Relaxed structures from a DFT study of these cases:
- the reaction Ru(tmm)(CO)3 → Ru(tmm)(CO)2* + CO (Ru(tmm)(CO)3 = tricarbonyl(trimethylenemethane)ruthenium) at a full inhibitor layer of aniline (bound by aniline + OH* → C6H6N* + H2O; 4.2 per nm²), less one molecule per cell, on amorphous HfO2 with 6.7 OH per nm²
- the reaction [C6H6N]* + Ru(tmm)(CO)3 → [C6H6N]Ru(tmm)(CO)2* + CO (Ru(tmm)(CO)3 = tricarbonyl(trimethylenemethane)ruthenium) at a full inhibitor layer of aniline (bound by aniline + OH* → C6H6N* + H2O; 4.2 per nm²), less one molecule per cell, on amorphous HfO2 with 6.7 OH per nm²
- tricarbonyl(trimethylenemethane)ruthenium adsorbed on a full inhibitor layer of aniline (bound by aniline + OH* → C6H6N* + H2O; 4.2 per nm²), less one molecule per cell, on amorphous HfO2 with 6.7 OH per nm²
- the reaction O-H* + Ru(tmm)(CO)3 → O-Ru(CO)3(tmm·H)* (Ru(tmm)(CO)3 = tricarbonyl(trimethylenemethane)ruthenium) at a full inhibitor layer of aniline (bound by aniline + OH* → C6H6N* + H2O; 4.2 per nm²), less one molecule per cell, on amorphous HfO2 with 6.7 OH per nm²
- the reaction [C6H6N]* + Ru(tmm)(CO)3 → [C6H6N]Ru(tmm)(CO)2* + CO (Ru(tmm)(CO)3 = tricarbonyl(trimethylenemethane)ruthenium) at a full inhibitor layer of aniline (bound by aniline + OH* → C6H6N* + H2O; 4.2 per nm²) on amorphous HfO2 with 6.7 OH per nm²
- the reaction Ru(tmm)(CO)3 → Ru(tmm)(CO)2* + CO (Ru(tmm)(CO)3 = tricarbonyl(trimethylenemethane)ruthenium) at a full inhibitor layer of aniline (bound by aniline + OH* → C6H6N* + H2O; 4.2 per nm²) on amorphous HfO2 with 6.7 OH per nm²
- tricarbonyl(trimethylenemethane)ruthenium adsorbed on a full inhibitor layer of aniline (bound by aniline + OH* → C6H6N* + H2O; 4.2 per nm²) on amorphous HfO2 with 6.7 OH per nm²
- the reaction O-H* + Ru(tmm)(CO)3 → O-Ru(CO)3(tmm·H)* (Ru(tmm)(CO)3 = tricarbonyl(trimethylenemethane)ruthenium) at a full inhibitor layer of aniline (bound by aniline + OH* → C6H6N* + H2O; 4.2 per nm²) on amorphous HfO2 with 6.7 OH per nm²

They can include metastable forms and reference structures, such as a clean host or a free molecule. Learned potentials proposed many of the starting structures, and made any amorphous part.

A slab (C24H34Hf28N4O59), relaxed in r2SCAN+rVV10 with the first 49 atoms held:
149
Lattice="11.0452 0 0 -0.3012 10.8186 0 0 0 30" pbc="T T F"
H 3.936 6.808 6
O 4.147 7.473 6.655
H 0.503 1.544 7.021
H 2.618 3.776 7.005
O 1.034 0.885 7.479
O 1.971 3.436 7.627
H 6.892 8.544 7.691
O 1.544 9.102 7.87
O 9.528 8.735 8.066
Hf 3.057 7.979 8.209
H 4.377 10.627 8.22
O 2.018 6.307 8.3
O 4.565 9.685 8.312
O 6.901 8.257 8.61
Hf -0.088 9.996 8.559
O 10.165 4.413 8.75
Hf 2.333 1.742 8.914
O 4.261 1.958 8.916
Hf 1.026 4.792 8.981
H 6.879 6.044 8.958
O 9.872 0.572 9.287
O 6.962 5.309 9.578
O 7.571 2.533 9.751
Hf 8.725 8.243 9.782
O 1.72 0.124 9.932
Hf 5.617 9.168 10.042
O 1.548 3.061 10.13
Hf 8.717 4.309 10.109
O 3.958 7.954 10.117
Hf 5.618 2.347 10.356
O 9.403 6.454 10.389
O 10.53 9.066 10.431
O 5.564 0.263 10.567
Hf 8.797 1.012 10.78
O 7.66 9.826 10.836
O 0.983 5.385 10.872
O 5.046 4.194 10.951
O 6.887 7.56 10.973
O 9.74 2.813 11.216
Hf 6.206 5.764 11.69
O 1.466 8.172 11.661
Hf 0.733 10.249 11.7
Hf -0.152 6.857 11.828
Hf 0.517 3.438 11.92
O 7.726 4.499 11.956
O 4.279 2.079 12.061
O 6.846 1.814 12.203
Hf 3.387 7.977 12.179
O 5.192 9.052 12.168
O 9.967 0.186 12.262
O 1.001 1.494 12.353
O 4.179 6.126 12.354
Hf 5.153 0.296 12.647
O 10.283 5.037 12.591
O 2.791 10.193 12.554
Hf 4.044 3.952 12.818
O 9.397 8.11 12.801
Hf 7.372 8.69 12.762
O 2.07 4.028 13.144
O 6.749 6.886 13.478
O 6.701 10.46 13.512
Hf 7.481 3.154 13.567
O 5.809 4.337 13.615
O 0.438 9.911 13.729
O 0.385 6.87 13.905
Hf 10.778 1.071 13.987
O -0.049 3.156 14.209
O 2.988 8.11 14.241
O 8.853 1.756 14.299
O 4.461 0.039 14.565
Hf 10.245 5.15 14.576
O 3.872 2.81 14.787
O 8.293 4.705 14.821
Hf 10.141 8.617 14.751
Hf 2.23 10.092 14.775
O 7.919 8.745 14.894
O 6.497 1.909 14.957
H 5.718 4.949 14.985
O 1.58 1.225 15.078
Hf 1.875 3.357 15.099
Hf 7.896 0.159 15.175
O 3.183 5.207 15.177
Hf 7.48 6.657 15.387
Hf 1.898 6.827 15.366
O 9.613 10.538 15.373
O 9.495 6.829 15.598
O 0.754 5.037 15.828
Hf 4.85 1.504 15.918
O 5.828 5.39 15.909
O 0.948 8.623 15.863
H 7.613 3.476 16.627
O 6.525 0.164 16.724
N 3.122 10.678 16.853
Hf 4.15 4.905 16.966
H 3.87 10.007 17.045
O 2.615 3.424 17.117
O 3.05 6.756 17.128
H 0.924 0.73 17.258
N 6.937 7.35 17.315
H 9.452 8.223 17.488
H 6.292 10.414 17.512
N 5.202 2.923 17.66
C 7.619 3.348 17.699
H 6.036 7.031 17.658
H 2.222 2.985 17.882
H 9.701 3.811 17.877
H 2.954 7.228 17.966
C 2.848 0.245 18.081
C 1.541 0.752 18.147
C 7.404 8.351 18.135
C 8.747 8.77 18.103
H 4.504 2.652 18.355
C 6.429 3.034 18.362
C 8.793 3.542 18.413
C 9.199 9.796 18.916
H 10.245 10.072 18.868
N 4.482 5.412 18.981
H 5.523 8.668 19.136
C 6.552 9.008 19.051
H 4.306 10.634 19.242
C 3.601 0.222 19.266
C 1.047 1.283 19.335
H 5.37 5.016 19.288
H 0.034 1.672 19.353
H 1.938 6.156 19.355
C 6.46 2.895 19.756
C 8.814 3.425 19.799
C 8.343 10.448 19.799
C 7.019 10.03 19.87
C 4.008 6.27 19.961
C 2.648 6.635 20.022
H 5.543 2.649 20.284
H 9.002 0.437 20.424
H 9.728 3.6 20.354
C 3.092 0.73 20.452
C 1.818 1.287 20.494
C 7.64 3.092 20.464
H 6.336 10.507 20.566
H 5.917 6.532 20.916
C 4.867 6.808 20.937
C 2.194 7.548 20.967
H 1.144 7.819 20.978
H 3.7 0.694 21.349
H 1.425 1.698 21.415
H 7.635 2.992 21.543
C 4.4 7.699 21.889
C 3.064 8.093 21.902
H 5.091 8.099 22.622
H 2.705 8.8 22.64

A slab (C31H40Hf28N4O62Ru), relaxed in r2SCAN+rVV10 with the first 49 atoms held:
166
Lattice="11.0452 0 0 -0.3012 10.8186 0 0 0 32.5" pbc="T T F"
H 3.936 6.808 6
O 4.147 7.473 6.655
H 0.503 1.544 7.021
H 2.618 3.776 7.005
O 1.034 0.885 7.479
O 1.971 3.436 7.627
H 6.892 8.544 7.691
O 1.544 9.102 7.869
O 9.528 8.735 8.066
Hf 3.057 7.979 8.209
H 4.377 10.627 8.22
O 2.018 6.307 8.3
O 4.565 9.685 8.312
O 6.901 8.257 8.61
Hf -0.088 9.996 8.559
O 10.165 4.413 8.75
Hf 2.333 1.742 8.914
O 4.261 1.958 8.916
Hf 1.026 4.792 8.981
H 6.879 6.044 8.958
O 9.872 0.572 9.287
O 6.962 5.309 9.578
O 7.571 2.533 9.751
Hf 8.725 8.243 9.782
O 1.72 0.124 9.932
Hf 5.617 9.168 10.042
O 1.548 3.061 10.13
Hf 8.717 4.309 10.109
O 3.958 7.954 10.117
Hf 5.618 2.347 10.356
O 9.403 6.454 10.389
O 10.53 9.066 10.431
O 5.564 0.263 10.567
Hf 8.797 1.012 10.78
O 7.66 9.826 10.836
O 0.983 5.385 10.872
O 5.046 4.194 10.951
O 6.887 7.56 10.973
O 9.74 2.813 11.216
Hf 6.206 5.764 11.69
O 1.466 8.172 11.661
Hf 0.733 10.249 11.7
Hf -0.152 6.857 11.828
Hf 0.517 3.438 11.92
O 7.726 4.499 11.956
O 4.279 2.079 12.061
O 6.846 1.814 12.203
Hf 3.387 7.977 12.179
O 5.192 9.052 12.168
O 10.002 0.178 12.237
O 1.016 1.501 12.367
O 4.162 6.115 12.351
Hf 5.147 0.296 12.635
O 10.282 5.023 12.583
O 2.806 10.187 12.555
Hf 4.023 3.959 12.816
O 9.39 8.103 12.767
Hf 7.362 8.701 12.75
O 2.065 3.972 13.215
O 6.728 6.891 13.462
O 6.677 10.464 13.516
Hf 7.47 3.158 13.568
O 5.782 4.313 13.618
O 0.462 9.916 13.721
O 0.373 6.869 13.887
Hf 10.813 1.08 13.99
O 8.862 1.736 14.182
O 3.003 8.122 14.244
O -0.046 3.153 14.284
O 4.446 0.157 14.543
Hf 10.23 5.135 14.561
Hf 10.136 8.604 14.705
O 8.274 4.704 14.818
O 7.926 8.749 14.847
Hf 2.256 10.109 14.767
O 6.563 1.938 15.046
O 3.88 2.849 15.006
H 5.615 5.02 15.031
Hf 7.94 0.175 15.139
O 1.595 1.204 15.156
O 3.171 5.24 15.204
Hf 1.888 3.368 15.26
O 9.627 10.517 15.32
Hf 7.444 6.669 15.36
Hf 1.879 6.841 15.354
O 9.467 6.825 15.577
O 0.728 5.092 15.823
O 0.917 8.62 15.834
O 5.738 5.477 15.923
Hf 4.925 1.49 15.999
H 7.403 3.788 16.618
H 4.223 9.843 16.558
O 6.647 0.138 16.755
N 3.391 10.39 16.795
O 9.807 1.943 16.852
Hf 4.035 4.901 17.033
O 2.825 6.683 17.226
N 6.902 7.512 17.222
C 10.721 2.465 17.308
O 2.477 3.59 17.343
H 9.454 8.392 17.269
H 6.411 10.286 17.452
H 5.987 7.226 17.559
N 5.202 2.887 17.749
C 7.387 3.912 17.688
H 8.965 5.337 17.665
H 1.257 9.109 17.81
H 2.855 7.3 17.966
C 8.818 8.786 18.05
C 7.482 8.348 18.143
C 3.119 10.107 18.167
C 8.275 4.786 18.292
H 4.514 2.602 18.44
C 6.363 3.321 18.427
C 0.252 5.205 18.419
O 0.023 6.32 18.465
C 1.957 9.435 18.572
Ru 0.68 3.322 18.692
H 5.231 0.213 18.879
H 5.778 5.641 18.909
N 4.766 5.751 18.877
H 10.393 9.955 18.87
C 9.367 9.632 18.999
H 2.111 0.888 19.233
C 4.016 10.519 19.162
C 6.744 8.811 19.254
H 5.715 8.49 19.359
C 10.186 2.816 19.594
C 8.241 5.013 19.666
H 2.253 6.043 19.689
C 1.414 1.512 19.765
C 6.465 3.385 19.828
C 1.7 9.219 19.92
H 3.714 3.803 20.017
H 0.54 0.992 20.137
H 3.936 2.022 20.052
O 9.341 2.281 20.142
H 8.894 5.748 20.124
C 4.349 6.225 20.103
C 8.634 10.045 20.107
H 0.788 8.705 20.207
C 7.315 9.621 20.222
C 7.376 4.24 20.431
C 2.988 6.302 20.439
C 1.948 2.628 20.455
H 5.78 2.834 20.452
C 3.416 2.868 20.489
C 3.75 10.298 20.508
H 6.323 6.596 20.876
C 2.58 9.666 20.897
H 9.076 10.68 20.863
C 1.119 3.631 20.97
C 5.267 6.599 21.111
H 6.718 9.919 21.078
H 1.593 4.537 21.318
H 4.457 10.641 21.256
H 0.171 3.402 21.439
H 3.726 2.939 21.536
H 7.382 4.318 21.512
C 2.574 6.662 21.714
H 1.51 6.71 21.929
H 2.37 9.501 21.945
C 4.846 6.958 22.379
C 3.492 6.976 22.706
H 5.588 7.225 23.124
H 3.163 7.251 23.701

A slab (C31H40Hf28N4O62Ru), relaxed in r2SCAN+rVV10 with the first 49 atoms held:
166
Lattice="11.0452 0 0 -0.3012 10.8186 0 0 0 32.5" pbc="T T F"
H 3.936 6.808 6
O 4.147 7.473 6.655
H 0.503 1.544 7.021
H 2.618 3.776 7.005
O 1.034 0.885 7.479
O 1.971 3.436 7.627
H 6.892 8.544 7.691
O 1.544 9.102 7.869
O 9.528 8.735 8.066
Hf 3.057 7.979 8.209
H 4.377 10.627 8.22
O 2.018 6.307 8.3
O 4.565 9.685 8.312
O 6.901 8.257 8.61
Hf -0.088 9.996 8.559
O 10.165 4.413 8.75
Hf 2.333 1.742 8.914
O 4.261 1.958 8.916
Hf 1.026 4.792 8.981
H 6.879 6.044 8.958
O 9.872 0.572 9.287
O 6.962 5.309 9.578
O 7.571 2.533 9.751
Hf 8.725 8.243 9.782
O 1.72 0.124 9.932
Hf 5.617 9.168 10.042
O 1.548 3.061 10.13
Hf 8.717 4.309 10.109
O 3.958 7.954 10.117
Hf 5.618 2.347 10.356
O 9.403 6.454 10.389
O 10.53 9.066 10.431
O 5.564 0.263 10.567
Hf 8.797 1.012 10.78
O 7.66 9.826 10.836
O 0.983 5.385 10.872
O 5.046 4.194 10.951
O 6.887 7.56 10.973
O 9.74 2.813 11.216
Hf 6.206 5.764 11.69
O 1.466 8.172 11.661
Hf 0.733 10.249 11.7
Hf -0.152 6.857 11.828
Hf 0.517 3.438 11.92
O 7.726 4.499 11.956
O 4.279 2.079 12.061
O 6.846 1.814 12.203
Hf 3.387 7.977 12.179
O 5.192 9.052 12.168
O 10 0.18 12.239
O 1.017 1.502 12.369
O 4.163 6.117 12.351
Hf 5.148 0.296 12.635
O 10.282 5.023 12.583
O 2.805 10.188 12.555
Hf 7.362 8.701 12.75
Hf 4.024 3.957 12.818
O 9.391 8.103 12.767
O 2.064 3.978 13.213
O 6.729 6.891 13.462
O 6.678 10.464 13.515
Hf 7.469 3.16 13.567
O 5.783 4.316 13.617
O 0.461 9.917 13.721
O 0.374 6.869 13.887
Hf 10.813 1.081 13.992
O 8.862 1.739 14.189
O 3.002 8.122 14.245
O -0.044 3.154 14.286
O 4.448 0.152 14.544
Hf 10.231 5.136 14.562
Hf 10.135 8.606 14.705
O 8.275 4.706 14.816
O 7.926 8.749 14.847
Hf 2.254 10.109 14.767
O 6.558 1.938 15.04
O 3.879 2.847 14.989
H 5.613 5.024 15.032
Hf 7.938 0.176 15.139
O 1.595 1.204 15.158
O 3.172 5.241 15.208
Hf 1.89 3.37 15.257
O 9.625 10.518 15.321
Hf 7.445 6.669 15.36
Hf 1.879 6.841 15.354
O 9.469 6.826 15.577
O 0.728 5.091 15.826
O 0.917 8.621 15.833
O 5.737 5.48 15.923
Hf 4.921 1.493 15.993
H 7.411 3.782 16.606
H 4.219 9.847 16.565
O 6.643 0.144 16.754
N 3.384 10.394 16.797
O 9.823 1.957 16.861
Hf 4.036 4.908 17.037
O 2.822 6.687 17.228
N 6.906 7.512 17.222
C 10.727 2.477 17.335
O 2.483 3.587 17.34
H 9.457 8.398 17.273
H 6.408 10.299 17.458
H 8.979 5.329 17.649
H 5.991 7.226 17.558
N 5.205 2.894 17.74
C 7.395 3.909 17.676
H 1.242 9.12 17.803
H 2.85 7.306 17.967
C 8.815 8.8 18.044
C 7.48 8.358 18.136
C 3.106 10.112 18.168
C 8.285 4.783 18.277
H 4.517 2.612 18.433
C 6.369 3.325 18.416
C 0.265 5.214 18.43
O 0.031 6.328 18.466
C 1.94 9.443 18.568
Ru 0.692 3.331 18.713
H 5.217 0.211 18.887
H 5.785 5.644 18.901
N 4.773 5.758 18.877
H 10.38 9.988 18.858
C 9.354 9.662 18.986
C 6.734 8.833 19.236
C 3.999 10.52 19.167
H 2.1 0.887 19.251
H 5.705 8.508 19.339
C 10.207 2.843 19.634
C 8.249 5.017 19.65
H 2.267 6.061 19.712
C 1.413 1.519 19.788
C 6.472 3.391 19.817
C 1.677 9.223 19.915
H 3.941 2.025 20.01
H 3.736 3.81 20.059
H 8.902 5.753 20.106
C 4.369 6.237 20.104
C 8.613 10.087 20.083
H 0.539 1.007 20.171
O 9.37 2.322 20.207
H 0.763 8.711 20.196
C 7.295 9.658 20.197
H 5.786 2.842 20.443
C 7.381 4.248 20.417
C 1.965 2.633 20.469
C 3.435 2.855 20.49
C 3.011 6.32 20.453
C 3.729 10.295 20.512
H 9.047 10.733 20.834
H 6.351 6.611 20.853
C 2.556 9.666 20.895
C 1.156 3.649 20.991
H 6.692 9.965 21.045
C 5.297 6.617 21.1
H 1.648 4.548 21.331
H 4.434 10.635 21.263
H 3.758 2.871 21.535
H 0.208 3.438 21.466
H 7.388 4.331 21.498
C 2.611 6.685 21.731
H 2.342 9.5 21.942
H 1.55 6.735 21.957
C 4.89 6.981 22.371
C 3.54 7.003 22.713
H 5.641 7.252 23.106
H 3.222 7.282 23.709

A slab (C31H40Hf28N4O62Ru), relaxed in r2SCAN+rVV10 with the first 49 atoms held:
166
Lattice="11.0452 0 0 -0.3012 10.8186 0 0 0 32.5" pbc="T T F"
H 3.936 6.808 6
O 4.147 7.473 6.655
H 0.503 1.544 7.021
H 2.618 3.776 7.005
O 1.034 0.885 7.479
O 1.971 3.436 7.627
H 6.892 8.544 7.691
O 1.544 9.102 7.869
O 9.528 8.735 8.066
Hf 3.057 7.979 8.209
H 4.377 10.627 8.22
O 2.018 6.307 8.3
O 4.565 9.685 8.312
O 6.901 8.257 8.61
Hf -0.088 9.996 8.559
O 10.165 4.413 8.75
Hf 2.333 1.742 8.914
O 4.261 1.958 8.916
Hf 1.026 4.792 8.981
H 6.879 6.044 8.958
O 9.872 0.572 9.287
O 6.962 5.309 9.578
O 7.571 2.533 9.751
Hf 8.725 8.243 9.782
O 1.72 0.124 9.932
Hf 5.617 9.168 10.042
O 1.548 3.061 10.13
Hf 8.717 4.309 10.109
O 3.958 7.954 10.117
Hf 5.618 2.347 10.356
O 9.403 6.454 10.389
O 10.53 9.066 10.431
O 5.564 0.263 10.567
Hf 8.797 1.012 10.78
O 7.66 9.826 10.836
O 0.983 5.385 10.872
O 5.046 4.194 10.951
O 6.887 7.56 10.973
O 9.74 2.813 11.216
Hf 6.206 5.764 11.69
O 1.466 8.172 11.661
Hf 0.733 10.249 11.7
Hf -0.152 6.857 11.828
Hf 0.517 3.438 11.92
O 7.726 4.499 11.956
O 4.279 2.079 12.061
O 6.846 1.814 12.203
Hf 3.387 7.977 12.179
O 5.192 9.052 12.168
O 9.971 0.185 12.264
O 1.004 1.498 12.366
O 4.172 6.13 12.354
O 10.3 5.039 12.616
O 2.786 10.186 12.555
Hf 5.149 0.301 12.654
Hf 7.385 8.71 12.747
Hf 4.033 3.945 12.794
O 9.413 8.105 12.803
O 2.062 4.058 13.156
O 6.752 6.907 13.459
O 6.699 10.468 13.508
Hf 7.464 3.158 13.592
O 5.793 4.368 13.599
O 0.438 9.913 13.739
O 0.401 6.856 13.93
Hf 10.771 1.073 14.002
O -0.034 3.154 14.224
O 3 8.102 14.243
O 8.846 1.768 14.279
O 4.421 0.111 14.557
Hf 10.26 5.136 14.609
O 3.878 2.798 14.659
O 8.286 4.755 14.743
Hf 10.15 8.616 14.756
Hf 2.231 10.105 14.776
H 5.678 5.026 14.861
O 7.941 8.752 14.863
O 6.484 1.911 14.994
O 1.575 1.222 15.101
Hf 1.902 3.348 15.089
Hf 7.868 0.186 15.174
O 3.202 5.147 15.263
Hf 7.485 6.694 15.338
Hf 1.928 6.832 15.381
O 9.599 10.539 15.383
O 9.5 6.836 15.628
O 5.778 5.502 15.793
Hf 4.771 1.579 15.938
O 0.804 5.011 15.864
O 0.969 8.605 15.879
O 6.045 10.763 16.563
N 3.115 10.702 16.85
O 3.004 3.114 17.024
Hf 4.264 4.925 16.967
H 3.892 10.048 16.967
O 3.239 6.851 17.064
N 6.755 7.49 17.195
H 5.739 7.482 17.253
H 6.116 10.134 17.296
H 0.92 0.707 17.429
N 5.601 3.126 17.516
H 7.289 5.263 17.633
H 9.347 8.049 17.632
C 7.022 3.138 17.748
C 7.784 4.301 17.688
H 9.731 5.198 17.744
H 2.584 2.734 17.81
C 9.173 4.268 17.768
H 10.924 3.039 17.949
C 9.84 3.061 17.909
H 2.984 7.258 17.91
C 2.872 0.134 18.127
C 9.09 1.902 18.101
C 7.704 1.954 18.066
C 7.276 8.273 18.2
C 1.563 0.611 18.298
H 9.569 0.952 18.309
H 7.139 1.068 18.311
C 8.657 8.525 18.318
H 5.17 2.841 18.401
H 5.373 8.623 19.132
N 4.319 5.435 19.167
H 4.913 6.269 19.158
C 6.436 8.847 19.177
H 4.394 10.466 19.157
C 3.367 10.798 19.274
C 9.149 9.306 19.351
H 10.22 9.469 19.412
C 1.095 0.921 19.574
H 2.198 3.868 19.556
C 3.046 5.845 19.631
H 0.084 1.292 19.694
C 1.993 4.924 19.71
C 2.766 7.188 19.935
C 0.71 5.341 20.034
H 3.576 7.911 19.954
H -0.091 4.613 20.096
H 5.18 2.096 20.235
C 1.475 7.601 20.24
C 6.939 9.626 20.211
C 0.434 6.683 20.279
C 8.304 9.872 20.303
O 8.344 5.812 20.426
C 3.183 0.262 20.542
H 10.471 6.995 20.515
H 1.297 8.649 20.459
C 7.249 5.467 20.556
C 1.889 0.744 20.701
H 6.912 2.328 20.806
C 5.873 2.624 20.884
H 6.26 10.032 20.955
Ru 5.558 4.86 21.092
H 8.702 10.476 21.109
H 3.826 0.129 21.404
H 3.31 3.128 21.488
H 1.507 0.981 21.687
C 5.15 6.481 21.942
C 5.375 3.083 22.141
C 4.038 3.572 22.158
O 4.963 7.435 22.563
H 7.363 3.634 22.834
C 6.311 3.89 22.878
H 3.644 4.018 23.062
C 1.925 6.521 23.452
O 1.722 7.614 23.635
H 5.982 4.352 23.801

A slab (C30H40Hf28N4O61Ru), relaxed in r2SCAN+rVV10 with the first 49 atoms held:
164
Lattice="11.0452 0 0 -0.3012 10.8186 0 0 0 32.5" pbc="T T F"
H 3.936 6.808 6
O 4.147 7.473 6.655
H 0.503 1.544 7.021
H 2.618 3.776 7.005
O 1.034 0.885 7.479
O 1.971 3.436 7.627
H 6.892 8.544 7.691
O 1.544 9.102 7.869
O 9.528 8.735 8.066
Hf 3.057 7.979 8.209
H 4.377 10.627 8.22
O 2.018 6.307 8.3
O 4.565 9.685 8.312
O 6.901 8.257 8.61
Hf -0.088 9.996 8.559
O 10.165 4.413 8.75
Hf 2.333 1.742 8.914
O 4.261 1.958 8.916
Hf 1.026 4.792 8.981
H 6.879 6.044 8.958
O 9.872 0.572 9.287
O 6.962 5.309 9.578
O 7.571 2.533 9.751
Hf 8.725 8.243 9.782
O 1.72 0.124 9.932
Hf 5.617 9.168 10.042
O 1.548 3.061 10.13
Hf 8.717 4.309 10.109
O 3.958 7.954 10.117
Hf 5.618 2.347 10.356
O 9.403 6.454 10.389
O 10.53 9.066 10.431
O 5.564 0.263 10.567
Hf 8.797 1.012 10.78
O 7.66 9.826 10.836
O 0.983 5.385 10.872
O 5.046 4.194 10.951
O 6.887 7.56 10.973
O 9.74 2.813 11.216
Hf 6.206 5.764 11.69
O 1.466 8.172 11.661
Hf 0.733 10.249 11.7
Hf -0.152 6.857 11.828
Hf 0.517 3.438 11.92
O 7.726 4.499 11.956
O 4.279 2.079 12.061
O 6.846 1.814 12.203
Hf 3.387 7.977 12.179
O 5.192 9.052 12.168
O 9.972 0.185 12.263
O 1.005 1.498 12.366
O 4.172 6.13 12.355
O 10.301 5.039 12.616
O 2.787 10.186 12.555
Hf 5.149 0.301 12.654
Hf 7.385 8.709 12.747
Hf 4.033 3.945 12.794
O 9.413 8.105 12.803
O 2.063 4.058 13.155
O 6.752 6.907 13.459
O 6.699 10.467 13.508
Hf 7.464 3.157 13.592
O 5.793 4.369 13.599
O 0.439 9.913 13.738
O 0.401 6.856 13.931
Hf 10.771 1.072 14.001
O -0.034 3.154 14.223
O 3.001 8.102 14.244
O 8.847 1.768 14.278
O 4.421 0.11 14.557
Hf 10.26 5.136 14.609
O 3.879 2.798 14.658
O 8.286 4.754 14.744
Hf 10.15 8.616 14.756
Hf 2.23 10.105 14.776
H 5.678 5.025 14.86
O 7.942 8.752 14.863
O 6.485 1.911 14.995
O 1.575 1.221 15.1
Hf 1.902 3.348 15.088
Hf 7.869 0.185 15.174
O 3.202 5.148 15.263
Hf 7.485 6.694 15.339
Hf 1.928 6.832 15.382
O 9.6 10.539 15.382
O 9.5 6.836 15.628
O 5.778 5.501 15.793
Hf 4.771 1.578 15.938
O 0.804 5.01 15.864
O 0.969 8.605 15.879
O 6.046 10.761 16.562
N 3.115 10.701 16.85
O 3.005 3.111 17.022
Hf 4.264 4.923 16.967
H 3.891 10.047 16.966
O 3.235 6.849 17.069
N 6.754 7.49 17.195
H 5.738 7.479 17.256
H 6.113 10.122 17.286
H 0.918 0.7 17.429
N 5.601 3.123 17.516
H 7.293 5.258 17.632
H 9.347 8.045 17.633
C 7.022 3.133 17.749
C 7.786 4.295 17.687
H 9.735 5.188 17.744
H 2.584 2.733 17.809
C 9.175 4.259 17.767
H 10.924 3.027 17.948
C 9.839 3.051 17.908
H 2.979 7.251 17.916
C 2.87 0.13 18.127
C 7.702 1.948 18.069
C 9.088 1.894 18.103
C 7.276 8.268 18.204
C 1.561 0.604 18.298
H 9.565 0.943 18.312
H 7.135 1.064 18.315
C 8.657 8.518 18.323
H 5.17 2.839 18.402
H 5.374 8.612 19.141
N 4.317 5.432 19.165
H 4.908 6.268 19.157
C 6.437 8.835 19.186
H 4.392 10.462 19.157
C 3.365 10.793 19.274
C 9.151 9.291 19.361
H 10.222 9.45 19.424
H 2.197 3.859 19.537
C 1.092 0.913 19.574
C 3.044 5.835 19.635
H 0.08 1.282 19.694
C 1.994 4.912 19.709
C 2.765 7.173 19.96
H 3.574 7.898 19.978
H -0.085 4.59 20.117
C 0.714 5.32 20.061
H 5.161 2.093 20.241
C 6.941 9.608 20.225
C 0.441 6.656 20.341
C 1.48 7.577 20.301
C 8.307 9.851 20.318
O 8.341 5.803 20.419
C 3.18 0.257 20.542
H 1.303 8.621 20.539
C 7.246 5.461 20.553
H 10.482 6.961 20.6
C 1.886 0.738 20.701
H 6.896 2.319 20.806
C 5.858 2.619 20.886
H 6.264 10.007 20.972
Ru 5.555 4.857 21.091
H 8.706 10.448 21.128
H 3.824 0.123 21.404
H 3.299 3.134 21.5
H 1.504 0.975 21.686
C 5.152 6.481 21.94
C 5.367 3.084 22.144
C 4.031 3.58 22.163
O 4.963 7.434 22.561
H 7.359 3.626 22.83
C 6.308 3.887 22.877
H 3.645 4.024 23.072
H 5.985 4.352 23.801
